Relaxed structures from a DFT study of an interstitial N2 molecule in amorphous In2O3

They can include metastable forms and reference structures, such as a clean host or a free molecule. Learned potentials proposed many of the starting structures, and made any amorphous part.

A periodic cell (In72N2O108), relaxed in r2SCAN:
182
Lattice="13.4489 0 0 0 13.4489 0 0 0 13.4489" pbc="T T T"
In 2.123 12.629 0.227
O 9.083 3.927 0.255
In 2.287 7.634 0.263
In 4.988 10.289 0.255
In 13.263 10.463 0.419
O 9.643 0.59 0.536
O 6.739 1.737 0.545
O 3.988 6.497 0.521
In 10.647 8.359 0.888
O 12.112 1.713 0.991
O 3.288 11.186 1.013
O 3.349 0.648 1.107
O 7.05 7.522 1.121
In 8.519 12.024 1.129
In 7.944 5.519 1.24
O 6.961 10.593 1.197
In 11.609 13.118 1.254
In 10.163 2.542 1.352
O 0.998 6.347 1.39
O 1.345 9.145 1.352
O 0.378 12.378 1.429
In 2.17 2.258 1.614
In 12.666 5.062 1.662
O 3.506 3.894 1.759
O 4.523 9.01 1.857
O 12.215 9.489 1.974
O 10.355 11.599 1.957
O 11.595 6.801 2.058
In 5.067 7.06 2.211
N 5.341 12.888 2.185
O 0.677 3.654 2.253
In 7.255 1.458 2.6
O 6.152 5.153 2.576
In 7.456 9.119 2.594
O 9.522 8.719 2.738
In 2.833 9.996 2.731
O 11.313 3.736 2.796
In 13.427 7.925 2.813
N 4.869 12.119 2.804
O 8.787 2.732 2.924
O 7.87 12.989 2.86
In 1.994 5.202 2.961
O 8.86 5.661 3.209
O 1.362 1.283 3.35
In 12.793 2.294 3.261
O 11.978 0.324 3.41
In 4.772 3.83 3.469
In 10.999 10.263 3.466
In 0.549 12.794 3.545
O 3.523 6.465 3.604
O 5.549 1.956 3.668
O 0.22 5.984 3.865
In 10.381 6.999 3.863
O 6.412 7.694 3.885
O 1.393 8.809 4.088
O 2.142 11.588 4.057
In 9.812 3.85 4.398
In 7.064 5.804 4.414
O 12.738 11.294 4.412
O 2.902 3.76 4.48
O 11.847 8.442 4.475
O 7.316 10.166 4.467
O 3.889 9.666 4.595
O 9.845 11.291 4.905
In 7.698 12.284 4.852
O 5.58 12.583 5.147
O 13.381 3.101 5.166
In 2.878 7.734 5.207
In 1.842 2.049 5.301
In 11.457 12.756 5.299
O 5.506 4.589 5.381
O 10.962 5.455 5.368
In 5.699 9.11 5.435
O 7.733 0.888 5.475
In 3.699 11.833 5.517
In 5.599 1.117 5.593
O 10.474 2.248 5.621
In 0.837 10.232 5.559
In 13.218 5.285 5.743
O 9.489 7.764 5.745
O 0.07 0.293 5.76
O 8.221 4.68 5.769
O 3.346 0.679 6.097
In 8.777 9.736 6.072
In 3.536 4.766 6.332
O 4.693 7.403 6.287
O 1.936 6.07 6.362
In 11.5 8.333 6.562
In 12.169 2.313 6.823
O 2.016 8.817 6.867
O 12.731 9.961 6.905
O 2.04 11.457 6.867
O 7.889 11.482 6.914
In 9.105 1.323 7.012
In 9.396 5.947 7.045
O 4.764 10.626 6.96
O 2.367 3.092 7.125
O 7.117 8.764 7.116
O 10.595 13.103 7.104
In 6.621 4.098 7.213
O 12.895 6.901 7.197
O 5.516 2.244 7.345
In 1.005 13.147 7.537
O 12.867 4.178 7.574
O 10.173 10.049 7.823
O 4.755 5.06 8.037
O 7.446 5.944 8.132
In 5.705 7.208 8.064
In 3.631 1.624 8.171
O 8.069 2.913 8.205
In 1.339 7.334 8.159
In 3.247 9.915 8.197
In 6.474 10.577 8.208
O 0.055 1.536 8.301
O 10.5 7.378 8.307
O 10.773 1.875 8.466
O 10.243 4.721 8.506
In 9.316 12.01 8.489
O 8.159 0.265 8.619
In 0.992 3.457 8.798
In 12.002 5.738 8.811
In 12.22 10.382 8.825
O 2.423 0.097 9.041
O 5.248 9.026 9.079
O 13.153 12.226 9.054
O 0.824 5.668 9.323
In 6.781 1.623 9.37
In 9.291 8.731 9.37
O 2.808 8.166 9.537
In 11.945 0.622 9.675
O 2.931 3.038 9.68
In 9.661 3.106 9.699
O 0.145 8.945 9.669
O 8.187 10.505 9.735
O 5.837 11.833 9.714
O 4.885 1.069 9.834
O 2.732 11.02 9.966
In 4.385 4.559 10.085
In 7.434 5.638 10.256
O 5.452 6.467 10.276
O 10.458 12.582 10.333
O 6.312 3.764 10.358
O 10.992 9.552 10.391
In 4.117 12.661 10.402
O 8.23 7.53 10.739
In 1.115 12.549 10.654
O 0.486 3.463 10.932
O 11.859 6.089 10.93
In 4.71 8.272 10.918
In 1.816 9.375 11.028
O 8.079 1.735 11.105
O 8.939 4.491 11.106
O 13.336 0.662 11.22
In 12.421 8.051 11.174
O 10.919 2.054 11.278
In 0.988 5.43 11.399
In 6.963 11.302 11.35
In 2.475 2.253 11.568
O 3.052 4.958 11.702
O 2.72 0.054 11.803
In 9.563 0.483 11.856
O 0.976 7.434 11.989
In 10.455 10.86 11.96
O 6.193 9.418 12.086
O 1.079 11.046 12.206
In 7.386 3.181 12.433
In 10.425 5.205 12.377
O 3.434 8.968 12.374
O 8.583 12.092 12.394
O 5.318 12.307 12.444
In 12.772 2.361 12.452
O 4.371 2.612 12.485
In 7.867 8.177 12.718
O 12.03 9.03 12.869
O 11.853 11.92 12.987
O 6.493 4.912 13.132
O 1.28 2.208 13.223
O 12.125 4.357 13.204
O 9.316 9.571 13.173
In 5.016 0.79 13.327
In 4.395 4.569 13.363
O 9.44 6.726 13.432

A periodic cell (In72N2O108), relaxed in HSE06:
182
Lattice="13.4489 0 0 0 13.4489 0 0 0 13.4489" pbc="T T T"
In 2.149 12.561 0.204
O 9.053 3.925 0.254
In 2.27 7.621 0.266
In 5.025 10.263 0.278
In 13.262 10.432 0.416
O 9.657 0.604 0.521
O 6.724 1.739 0.566
O 3.938 6.459 0.57
In 10.669 8.34 0.887
O 12.122 1.696 0.964
O 3.329 11.159 1.011
O 3.299 0.642 1.055
O 7.053 7.524 1.106
In 7.935 5.527 1.232
O 6.989 10.581 1.214
In 8.523 12.035 1.15
In 11.613 13.116 1.23
In 10.194 2.568 1.323
O 0.977 6.349 1.418
O 1.363 9.138 1.356
O 0.396 12.355 1.401
In 2.143 2.252 1.597
In 12.664 5.054 1.657
O 3.506 3.859 1.771
O 4.531 8.997 1.864
O 12.222 9.484 1.99
O 10.355 11.628 1.976
O 11.603 6.789 2.08
In 5.054 7.053 2.218
N 5.308 12.916 2.199
O 0.675 3.654 2.271
In 7.284 1.474 2.598
O 6.14 5.161 2.581
In 7.468 9.102 2.601
O 9.53 8.715 2.722
In 2.839 9.986 2.734
O 11.334 3.719 2.8
In 13.425 7.915 2.835
N 4.859 12.138 2.81
O 8.838 2.707 2.918
O 7.84 12.992 2.863
In 1.992 5.204 2.967
O 8.852 5.665 3.198
In 12.8 2.286 3.279
O 12.01 0.316 3.4
O 1.36 1.273 3.361
In 4.776 3.828 3.471
In 11 10.263 3.46
In 0.551 12.775 3.497
O 3.504 6.479 3.605
O 5.601 1.985 3.686
O 0.246 5.988 3.903
In 10.373 7.003 3.859
O 6.418 7.692 3.88
O 2.148 11.598 4.036
O 1.389 8.819 4.096
In 9.824 3.847 4.395
In 7.065 5.804 4.399
O 12.751 11.306 4.421
O 2.921 3.774 4.489
O 11.836 8.44 4.476
O 7.319 10.161 4.47
O 3.892 9.673 4.596
O 9.855 11.264 4.906
In 7.672 12.274 4.855
O 13.4 3.091 5.17
In 2.877 7.745 5.209
O 5.556 12.59 5.162
In 1.866 2.078 5.291
In 11.459 12.746 5.301
O 5.508 4.613 5.374
O 10.952 5.466 5.351
In 5.698 9.115 5.427
O 7.732 0.858 5.494
In 3.679 11.834 5.522
In 5.61 1.117 5.59
O 10.476 2.279 5.646
In 0.821 10.232 5.565
In 13.197 5.269 5.747
O 9.495 7.782 5.748
O 13.401 0.329 5.85
O 8.221 4.7 5.758
O 3.324 0.701 6.091
In 8.779 9.744 6.088
In 3.545 4.773 6.337
O 4.689 7.433 6.292
O 1.966 6.087 6.374
In 11.505 8.316 6.556
In 12.195 2.266 6.818
O 2.002 11.484 6.84
O 2.01 8.833 6.864
O 12.727 9.931 6.922
O 7.872 11.472 6.92
In 9.109 1.317 7.008
In 9.393 5.961 7.035
O 4.739 10.64 6.975
O 2.369 3.106 7.131
O 7.1 8.779 7.099
O 10.539 13.093 7.072
In 6.627 4.102 7.194
O 12.893 6.885 7.198
O 5.503 2.265 7.311
O 12.861 4.162 7.568
In 0.976 13.155 7.556
O 10.171 10.075 7.861
O 4.768 5.062 8.028
In 5.713 7.213 8.049
O 7.446 5.947 8.119
In 1.349 7.328 8.131
In 3.625 1.63 8.154
O 8.065 2.913 8.2
In 3.239 9.913 8.197
In 6.46 10.571 8.209
O 10.491 7.396 8.294
O 0.053 1.543 8.35
O 10.778 1.861 8.464
O 10.244 4.741 8.488
In 9.297 12.02 8.489
O 8.157 0.278 8.625
In 0.986 3.45 8.795
In 12.001 5.737 8.807
In 12.224 10.37 8.836
O 2.419 0.1 9.029
O 5.248 9.012 9.072
O 13.133 12.224 9.076
O 0.828 5.676 9.295
In 6.791 1.637 9.375
In 9.319 8.748 9.402
O 2.797 8.176 9.512
In 11.935 0.64 9.711
O 2.931 3.037 9.69
In 9.678 3.124 9.664
O 0.142 8.958 9.706
O 8.183 10.509 9.749
O 5.81 11.792 9.733
O 4.896 1.049 9.772
O 2.721 11.025 9.953
In 4.418 4.55 10.062
In 7.45 5.644 10.232
O 5.474 6.475 10.256
O 6.327 3.774 10.351
O 11.01 9.564 10.425
O 10.433 12.608 10.357
In 4.107 12.669 10.38
O 8.242 7.531 10.743
In 1.101 12.551 10.655
O 0.472 3.509 10.913
O 11.798 6.111 10.903
In 4.73 8.269 10.908
In 1.833 9.372 11.019
O 8.031 1.725 11.138
O 8.94 4.484 11.082
O 13.331 0.664 11.246
In 12.438 8.03 11.185
O 10.908 2.057 11.261
In 1.106 5.431 11.336
In 6.951 11.31 11.358
In 2.5 2.229 11.563
O 3.132 4.983 11.675
O 2.704 0.042 11.786
In 9.533 0.505 11.857
In 10.42 10.898 11.941
O 1.008 7.392 11.976
O 6.202 9.421 12.099
O 1.092 11.041 12.205
In 12.779 2.393 12.439
In 7.375 3.18 12.449
In 10.402 5.214 12.36
O 3.439 8.926 12.351
O 8.565 12.097 12.414
O 5.319 12.332 12.444
O 4.375 2.597 12.489
In 7.891 8.186 12.719
O 12.107 8.925 12.919
O 11.844 11.858 13.011
O 9.364 9.547 13.143
O 1.298 2.356 13.192
O 12.028 4.317 13.248
O 6.471 4.886 13.157
In 5.016 0.789 13.347
In 4.388 4.553 13.378
O 9.44 6.718 13.436
